Relaxed crystal structures

CsYS2 (P63/mmc), relaxed in r2SCAN+rVV10:
{"group": "P6_3/mmc", "cell": {"a": 4.062, "c": 16.003}, "sites": [["Cs", "2d", "1/3", "2/3", 0.75], ["Y", "2a", 0, 0, 0], ["S", "4f", "1/3", "2/3", 0.0917]]}

NaLaS2 (R-3m), relaxed in r2SCAN+rVV10:
{"group": "R-3m", "cell": {"a": 4.165, "c": 40.822}, "sites": [["La", "3a", 0, 0, 0], ["La", "3b", 0, 0, 0.5], ["Na", "6c", 0, 0, 0.0859], ["S", "6c", 0, 0, 0.3732], ["S", "6c", 0, 0, 0.7944]]}

BaZnS2 (P3m1), relaxed in r2SCAN+rVV10:
{"group": "P3m1", "cell": {"a": 4.171, "c": 7.002}, "sites": [["Ba", "1a", 0, 0, 0], ["S", "1b", "1/3", "2/3", 0.2427], ["Zn", "1b", "1/3", "2/3", 0.5581], ["S", "1c", "2/3", "1/3", 0.6845]]}
